Relaxed structures from a DFT study of the Si vacancy at the stacking fault on (001) in TiSi2 (Fddd)

They can include metastable forms and reference structures, such as a clean host or a free molecule. Learned potentials proposed many of the starting structures, and made any amorphous part.

A guest at one site (Si71Ti36), relaxed in r2SCAN:
107
Lattice="7.1151 4.1322 0 -7.1573 4.1322 0 -1.1788 -2.0661 25.6527" pbc="T T T"
Si 1.156 0.67 1.022
Ti -1.202 2.063 1.025
Ti 3.555 2.061 1.024
Si -3.563 3.452 1.023
Si 1.195 3.454 1.021
Si 5.951 3.453 1.021
Si -1.244 4.803 1.022
Si 3.514 4.802 1.023
Ti 1.155 6.194 1.024
Si 0.018 1.393 3.157
Si -2.416 2.743 3.156
Si 2.344 2.742 3.156
Ti -4.779 4.132 3.152
Ti -0.02 4.133 3.151
Ti 4.737 4.133 3.151
Si -2.382 5.524 3.155
Si 2.377 5.524 3.155
Si -0.058 6.874 3.156
Ti 0.01 0.004 5.288
Si -2.351 1.391 5.285
Si 2.407 1.391 5.284
Si -4.791 2.743 5.285
Si -0.033 2.745 5.286
Si 4.725 2.744 5.283
Ti -2.388 4.136 5.288
Ti 2.367 4.136 5.285
Si 0.009 5.523 5.284
Si -1.217 0.683 7.426
Ti -3.569 2.071 7.407
Ti 1.193 2.074 7.407
Si -5.912 3.47 7.421
Si -1.161 3.467 7.427
Si 3.603 3.468 7.414
Si -3.609 4.814 7.422
Si 1.14 4.807 7.424
Ti -1.206 6.206 7.403
Si 1.17 0.706 9.569
Ti -1.182 2.079 9.581
Ti 3.581 2.082 9.559
Si -3.542 3.447 9.554
Si 5.995 3.445 9.563
Si 1.237 3.451 9.564
Si -1.212 4.844 9.564
Si 3.535 4.826 9.565
Ti 1.193 6.209 9.571
Si 0.032 1.356 11.718
Si 2.393 2.775 11.743
Si -2.415 2.85 11.73
Ti 0.013 4.128 11.689
Ti 4.766 4.13 11.694
Ti -4.734 4.184 11.694
Si -2.341 5.475 11.68
Si 2.404 5.466 11.716
Si 0.002 6.946 11.712
Si -1.26 3.483 13.849
Si -1.204 0.752 13.861
Ti -3.563 2.04 13.889
Ti 1.15 2.12 13.891
Si 3.592 3.396 13.851
Si -5.831 3.5 13.895
Si 1.148 4.902 13.854
Ti -1.167 6.247 13.873
Ti -0.032 -0.018 16.001
Si -2.363 1.35 16.005
Si 2.357 1.367 16.038
Si 4.684 2.694 15.965
Si -4.806 2.753 16.001
Si -0.086 2.764 16.003
Ti -2.443 4.126 16.001
Ti 2.342 4.114 15.982
Si -0.01 5.492 16.007
Ti -2.401 -0.03 18.142
Si -4.752 1.366 18.139
Si 0.003 1.382 18.142
Si -7.214 2.718 18.141
Si -2.453 2.723 18.143
Si 2.305 2.71 18.134
Ti -4.804 4.114 18.172
Ti -0.048 4.124 18.165
Si -2.4 5.504 18.152
Si -1.18 -0.686 20.277
Si -3.613 0.659 20.277
Si 1.133 0.667 20.284
Ti -5.974 2.052 20.274
Ti -1.222 2.055 20.28
Ti 3.535 2.053 20.281
Si -3.576 3.442 20.281
Si 1.181 3.444 20.282
Si -1.259 4.799 20.287
Si -1.233 0.665 22.412
Ti -3.59 2.055 22.412
Ti 1.165 2.056 22.414
Si -5.952 3.446 22.409
Si -1.197 3.448 22.411
Si 3.56 3.446 22.411
Si -3.63 4.796 22.414
Si 1.128 4.795 22.41
Ti -1.234 6.19 22.415
Ti -0.01 -0.007 24.542
Si -2.37 1.386 24.544
Si 2.389 1.385 24.543
Si -4.805 2.734 24.544
Si -0.049 2.734 24.545
Si 4.708 2.735 24.545
Ti -2.409 4.126 24.543
Ti 2.346 4.125 24.544
Si -0.011 5.518 24.543

A guest at one site (Si71Ti36), relaxed in r2SCAN:
107
Lattice="7.1151 4.1322 0 -7.1573 4.1322 0 -1.1788 -2.0661 25.6527" pbc="T T T"
Si 1.163 0.682 1.021
Ti -1.196 2.075 1.025
Ti 3.561 2.074 1.026
Si -3.557 3.465 1.023
Si 1.201 3.465 1.022
Si 5.957 3.463 1.022
Si -1.237 4.815 1.022
Si 3.521 4.813 1.021
Ti 1.162 6.207 1.024
Si 0.014 1.385 3.156
Si -2.419 2.736 3.156
Si 2.338 2.736 3.156
Ti -4.784 4.125 3.152
Ti -0.025 4.126 3.152
Ti 4.732 4.125 3.152
Si -2.386 5.518 3.156
Si 2.372 5.517 3.156
Si -0.062 6.867 3.156
Ti -0.001 -0.009 5.288
Si -2.364 1.378 5.284
Si 2.396 1.381 5.284
Si -4.8 2.731 5.285
Si -0.043 2.733 5.284
Si 4.714 2.732 5.284
Ti -2.402 4.123 5.286
Ti 2.356 4.123 5.287
Si -0.006 5.51 5.285
Si -1.239 0.651 7.42
Ti -3.587 2.042 7.404
Ti 1.169 2.041 7.404
Si -5.932 3.435 7.421
Si -1.177 3.437 7.418
Si 3.582 3.436 7.422
Si -3.64 4.782 7.42
Si 1.12 4.785 7.423
Ti -1.231 6.176 7.405
Si 1.143 0.664 9.558
Ti -1.2 2.041 9.569
Ti 3.553 2.041 9.573
Si -3.55 3.412 9.558
Si 1.205 3.413 9.557
Si 5.955 3.416 9.567
Si -1.255 4.794 9.559
Si 3.506 4.797 9.566
Ti 1.15 6.174 9.575
Si 0.009 1.299 11.718
Si -2.417 2.766 11.713
Si 2.33 2.763 11.709
Ti -4.788 4.092 11.674
Ti -0.023 4.099 11.684
Ti 4.715 4.092 11.709
Si -2.403 5.426 11.724
Si 2.361 5.428 11.716
Si -0.074 6.893 11.719
Si -3.606 4.807 13.82
Si -1.237 0.706 13.863
Ti -3.587 2.028 13.879
Ti 1.19 2.023 13.89
Si 3.521 3.34 13.908
Si -5.953 3.398 13.869
Si -1.17 3.366 13.867
Si 1.125 4.843 13.861
Ti -1.241 6.176 13.902
Ti -0.031 0.004 15.994
Si -2.353 1.39 16.007
Si 0.05 2.741 16.024
Si 4.682 2.773 16.025
Si -4.787 2.893 15.976
Ti -2.353 4.13 15.992
Ti 2.359 4.199 16.011
Si 0.022 5.531 16.012
Si -4.733 1.442 18.145
Si 0.084 1.418 18.127
Si -7.194 2.767 18.144
Si -2.415 2.764 18.141
Ti -4.753 4.198 18.143
Si -2.417 5.561 18.112
Ti -2.377 0.029 18.16
Si 2.328 2.771 18.156
Ti -0.032 4.161 18.163
Si -1.149 -0.645 20.278
Si -3.596 0.712 20.28
Si 1.172 0.696 20.287
Ti -5.957 2.099 20.278
Ti -1.184 2.092 20.269
Ti 3.566 2.097 20.29
Si -3.547 3.488 20.27
Si 1.213 3.482 20.275
Si -1.236 4.841 20.279
Si -1.211 0.702 22.408
Ti -3.567 2.096 22.413
Ti 1.188 2.093 22.417
Si -5.933 3.48 22.414
Si -1.169 3.485 22.407
Si 3.583 3.489 22.414
Si -3.607 4.831 22.411
Si 1.147 4.827 22.407
Ti -1.213 6.223 22.412
Ti 0.001 0.011 24.541
Si -2.357 1.404 24.546
Si 2.401 1.403 24.546
Si -4.794 2.752 24.545
Si -0.038 2.752 24.545
Si 4.719 2.751 24.545
Ti -2.399 4.143 24.542
Ti 2.359 4.144 24.544
Si 0.001 5.536 24.544

A guest at one site (Si71Ti36), relaxed in r2SCAN:
107
Lattice="7.1151 4.1322 0 -7.1573 4.1322 0 -1.1788 -2.0661 25.6527" pbc="T T T"
Si 1.155 0.673 1.025
Ti -1.204 2.067 1.025
Ti 3.553 2.068 1.026
Si -3.566 3.456 1.023
Si 1.192 3.458 1.024
Si 5.95 3.458 1.022
Si -1.246 4.807 1.022
Si 3.512 4.808 1.024
Ti 1.153 6.199 1.026
Si 0.012 1.389 3.155
Si -2.421 2.739 3.156
Si 2.337 2.741 3.157
Ti -4.784 4.13 3.153
Ti -0.029 4.13 3.153
Ti 4.73 4.131 3.153
Si -2.389 5.521 3.155
Si 2.368 5.522 3.155
Si -0.062 6.872 3.156
Ti -0.003 -0.001 5.287
Si -2.363 1.388 5.283
Si 2.393 1.387 5.282
Si -4.8 2.74 5.283
Si -0.043 2.74 5.284
Si 4.714 2.74 5.283
Ti -2.401 4.131 5.286
Ti 2.356 4.132 5.287
Si -0.006 5.519 5.283
Si -1.233 0.671 7.42
Ti -3.582 2.063 7.401
Ti 1.177 2.063 7.402
Si -5.928 3.457 7.419
Si -1.17 3.455 7.42
Si 3.586 3.457 7.419
Si -3.633 4.803 7.419
Si 1.126 4.804 7.419
Ti -1.224 6.196 7.402
Si 1.152 0.689 9.558
Ti -1.199 2.064 9.57
Ti 3.56 2.064 9.567
Si -3.547 3.435 9.558
Si 1.208 3.436 9.558
Si 5.966 3.435 9.557
Si -1.248 4.821 9.557
Si 3.51 4.823 9.558
Ti 1.162 6.195 9.569
Si 0.017 1.33 11.71
Si -2.413 2.801 11.715
Si 2.351 2.802 11.71
Ti -4.774 4.134 11.685
Ti -0.019 4.128 11.685
Ti 4.74 4.128 11.685
Si -2.383 5.462 11.706
Si 2.374 5.467 11.715
Si -0.05 6.925 11.706
Si -5.942 3.407 13.847
Si -1.222 0.735 13.86
Ti -3.582 2.071 13.896
Ti 1.189 2.055 13.879
Si -1.175 3.398 13.87
Si 3.575 3.392 13.862
Si 1.14 4.848 13.865
Si -3.604 4.863 13.864
Ti -1.22 6.196 13.87
Ti -0.011 -0.022 15.987
Si -2.348 1.389 16.009
Si 2.423 1.377 16.007
Si -0.022 2.732 16.016
Si -4.85 2.769 16.031
Si 4.753 2.768 16.032
Ti -2.379 4.145 16.016
Ti 2.382 4.136 16.001
Si 0.031 5.5 15.985
Si -4.823 1.45 18.132
Si 2.342 2.742 18.141
Ti -2.409 0.042 18.17
Si 0.035 1.282 18.163
Si -2.426 2.753 18.154
Ti -0.005 4.079 18.163
Ti -4.714 4.171 18.165
Si -2.227 5.612 18.152
Si -1.151 -0.667 20.29
Si 1.145 0.629 20.262
Si -3.612 0.704 20.279
Ti -5.992 2.068 20.282
Ti -1.189 2.078 20.279
Ti 3.568 2.071 20.27
Si 1.208 3.45 20.283
Si -3.557 3.465 20.289
Si -1.216 4.844 20.262
Si -1.228 0.663 22.403
Ti -3.587 2.076 22.42
Ti 1.169 2.057 22.403
Si -5.944 3.454 22.424
Si -1.191 3.459 22.409
Si 3.564 3.466 22.404
Si -3.628 4.809 22.407
Si 1.132 4.804 22.408
Ti -1.233 6.199 22.427
Ti -0.012 0.001 24.55
Si -2.363 1.392 24.544
Si 2.387 1.394 24.543
Si -0.049 2.737 24.543
Si 4.703 2.744 24.548
Ti -2.406 4.132 24.541
Ti 2.347 4.132 24.544
Si -0.008 5.524 24.546
Si -4.804 2.741 24.551

A guest at one site (Si71Ti36), relaxed in r2SCAN:
107
Lattice="7.1151 4.1322 0 -7.1573 4.1322 0 -1.1788 -2.0661 25.6527" pbc="T T T"
Si 1.152 0.681 1.016
Ti -1.207 2.062 1.013
Ti 3.549 2.073 1.037
Si -3.567 3.463 1.019
Si 1.191 3.469 1.015
Si 5.954 3.458 1.036
Si -1.246 4.806 1.016
Si 3.51 4.8 1.013
Ti 1.151 6.212 1.028
Ti -4.784 4.134 3.15
Si 0.008 1.395 3.152
Si -2.424 2.739 3.153
Si 2.328 2.746 3.157
Ti -0.032 4.133 3.153
Ti 4.726 4.134 3.158
Si -2.389 5.523 3.156
Si 2.372 5.524 3.153
Si -0.063 6.876 3.16
Ti -0.003 0.003 5.287
Si -2.365 1.39 5.284
Si 2.394 1.39 5.282
Si -4.802 2.742 5.282
Si -0.045 2.743 5.284
Si 4.714 2.741 5.285
Ti -2.403 4.133 5.287
Ti 2.354 4.135 5.286
Si -0.008 5.52 5.284
Si -1.235 0.672 7.42
Ti -3.586 2.062 7.402
Ti 1.172 2.062 7.402
Si -5.932 3.455 7.417
Si -1.175 3.456 7.419
Si 3.583 3.455 7.418
Si -3.635 4.804 7.419
Si 1.122 4.803 7.419
Ti -1.227 6.195 7.403
Si 1.15 0.688 9.557
Ti -1.201 2.063 9.568
Ti 3.556 2.063 9.568
Si -3.553 3.435 9.557
Si 1.205 3.436 9.556
Si 5.96 3.435 9.557
Si -1.25 4.82 9.557
Si 3.506 4.819 9.557
Ti 1.156 6.195 9.567
Si 0.014 1.327 11.71
Si -2.417 2.797 11.707
Si 2.34 2.798 11.708
Ti -4.781 4.126 11.683
Ti -0.023 4.127 11.682
Ti 4.734 4.127 11.683
Si -2.386 5.46 11.709
Si 2.372 5.458 11.709
Si -0.06 6.93 11.707
Si -1.218 0.727 13.858
Ti -3.58 2.061 13.882
Ti 1.177 2.063 13.884
Si -5.944 3.391 13.86
Si -1.185 3.391 13.858
Si 3.57 3.393 13.858
Si -3.621 4.864 13.856
Si 1.138 4.863 13.857
Ti -1.222 6.193 13.884
Ti 0 -0.004 16.004
Si -2.354 1.374 16.011
Si 2.404 1.372 16.01
Si -4.808 2.746 16.009
Si -0.054 2.757 16.013
Si 4.708 2.756 16.007
Ti -2.402 4.125 15.994
Ti 2.353 4.125 15.998
Si 0.006 5.5 16.013
Si -2.367 5.528 18.135
Ti -2.367 -0.009 18.162
Si -4.719 1.381 18.156
Si 0.032 1.386 18.152
Si -7.183 2.732 18.155
Si -2.439 2.738 18.157
Si 2.323 2.738 18.156
Ti -4.778 4.124 18.155
Ti -0.028 4.131 18.179
Si -1.142 -0.676 20.281
Si -3.575 0.655 20.29
Si 1.209 0.684 20.308
Ti 3.549 2.037 20.281
Ti -5.94 2.077 20.294
Ti -1.178 2.072 20.281
Si -3.534 3.457 20.275
Si 1.204 3.472 20.286
Si -1.285 4.821 20.307
Si -1.2 0.675 22.405
Ti -3.558 2.022 22.411
Ti 1.149 2.109 22.42
Si 3.583 3.356 22.428
Si -5.807 3.539 22.413
Si -1.266 3.516 22.399
Si 1.149 4.823 22.421
Ti -1.161 6.234 22.417
Ti 0.014 0.01 24.532
Si -2.343 1.391 24.544
Si 4.704 2.698 24.524
Si -4.769 2.782 24.523
Si -0.049 2.77 24.542
Ti -2.428 4.139 24.547
Ti 2.373 4.15 24.543
Si 0.007 5.54 24.55
Si 2.412 1.41 24.551

A guest at one site (Si71Ti36), relaxed in r2SCAN:
107
Lattice="7.1151 4.1322 0 -7.1573 4.1322 0 -1.1788 -2.0661 25.6527" pbc="T T T"
Si 1.14 0.674 1.026
Ti -1.218 2.056 1.013
Ti 3.565 2.094 1.026
Si 1.239 3.448 1
Si -3.583 3.48 1.017
Si 5.907 3.453 0.999
Si -1.248 4.791 1.021
Si 3.491 4.808 1.031
Ti 1.133 6.194 1.026
Si 0.011 1.398 3.149
Si -2.425 2.752 3.148
Ti -0.016 4.135 3.14
Si -2.382 5.526 3.149
Si 2.381 5.526 3.146
Si 2.339 2.739 3.168
Ti -4.79 4.142 3.155
Ti 4.732 4.141 3.163
Si -0.062 6.88 3.153
Ti -0.003 0.004 5.283
Si -2.362 1.401 5.284
Si 2.394 1.392 5.287
Si -4.801 2.744 5.281
Si -0.043 2.749 5.28
Si 4.717 2.745 5.283
Ti -2.399 4.139 5.287
Ti 2.357 4.141 5.291
Si 0 5.525 5.281
Si -1.233 0.676 7.419
Ti -3.582 2.069 7.402
Ti 1.175 2.069 7.402
Si -5.929 3.461 7.418
Si -1.17 3.461 7.42
Si 3.588 3.459 7.421
Si -3.63 4.809 7.421
Si 1.124 4.81 7.42
Ti -1.224 6.199 7.402
Si 1.155 0.694 9.556
Ti -1.196 2.068 9.569
Ti 3.562 2.068 9.569
Si -3.547 3.441 9.557
Si 1.208 3.44 9.557
Si 5.966 3.44 9.557
Si -1.244 4.827 9.558
Si 3.514 4.826 9.557
Ti 1.162 6.202 9.569
Si 0.02 1.334 11.709
Si -2.411 2.806 11.708
Si 2.346 2.804 11.707
Ti -4.775 4.133 11.683
Ti -0.018 4.133 11.684
Ti 4.74 4.134 11.684
Si -2.379 5.465 11.71
Si 2.377 5.464 11.71
Si -0.054 6.936 11.708
Si -1.212 0.735 13.859
Ti -3.574 2.068 13.884
Ti 1.183 2.068 13.882
Si -5.937 3.398 13.859
Si -1.181 3.4 13.859
Si 3.576 3.397 13.86
Si -3.613 4.869 13.859
Si 1.145 4.867 13.859
Ti -1.218 6.201 13.883
Ti 0.003 -0.001 15.999
Si -2.349 1.374 16.011
Si 2.41 1.377 16.008
Si -4.802 2.759 16.009
Si -0.042 2.762 16.009
Si 4.711 2.759 16.012
Ti -2.397 4.132 15.999
Ti 2.36 4.133 15.999
Si 0.01 5.508 16.009
Si 0.038 1.391 18.144
Si 2.332 2.741 18.149
Si -2.354 5.52 18.146
Ti -2.372 -0.001 18.169
Si -4.718 1.396 18.151
Si -7.177 2.737 18.152
Si -2.427 2.74 18.151
Ti -4.766 4.132 18.16
Ti -0.009 4.133 18.164
Si -1.15 -0.682 20.291
Si -3.589 0.674 20.288
Si 1.165 0.679 20.273
Ti -5.948 2.071 20.295
Ti -1.192 2.053 20.279
Ti 3.569 2.061 20.269
Si -3.55 3.464 20.294
Si 1.206 3.458 20.291
Si -1.229 4.799 20.293
Si -1.222 0.66 22.409
Ti -3.591 2.05 22.416
Ti 1.212 2.061 22.415
Si -1.172 3.43 22.416
Si 3.55 3.417 22.435
Si -5.925 3.5 22.434
Si -3.626 4.791 22.405
Si 1.128 4.81 22.415
Ti -1.231 6.191 22.427
Ti -0.058 -0.036 24.542
Si -2.364 1.376 24.538
Si 4.588 2.661 24.545
Si -4.803 2.842 24.531
Ti -2.368 4.09 24.539
Ti 2.34 4.176 24.548
Si 0.044 2.683 24.56
Si -0.016 5.524 24.553
